Relaxed crystal structures

ReP3 (Pnma), relaxed in r2SCAN+rVV10:
{"group": "Pnma", "cell": {"a": 15.356, "b": 3.136, "c": 5.123}, "sites": [["Re", "4c", 0.1501, 0.25, 0.1504], ["P", "4c", 0.0129, 0.25, 0.3533], ["P", "4c", 0.2933, 0.25, 0.9786], ["P", "4c", 0.3821, 0.25, 0.3224]]}

TcP3 (Pnma), relaxed in r2SCAN+rVV10:
{"group": "Pnma", "cell": {"a": 15.354, "b": 3.108, "c": 5.132}, "sites": [["Tc", "4c", 0.1503, 0.25, 0.15], ["P", "4c", 0.0127, 0.25, 0.3529], ["P", "4c", 0.2934, 0.25, 0.9785], ["P", "4c", 0.3818, 0.25, 0.3214]]}

TbAgGa2 (Pnma), relaxed in r2SCAN+rVV10:
{"group": "Pnma", "cell": {"a": 6.903, "b": 4.309, "c": 10.142}, "sites": [["Tb", "4c", 0.2206, 0.25, 0.175], ["Ag", "4c", 0.4542, 0.25, 0.9047], ["Ga", "4c", 0.0724, 0.25, 0.8461], ["Ga", "4c", 0.2984, 0.25, 0.4648]]}
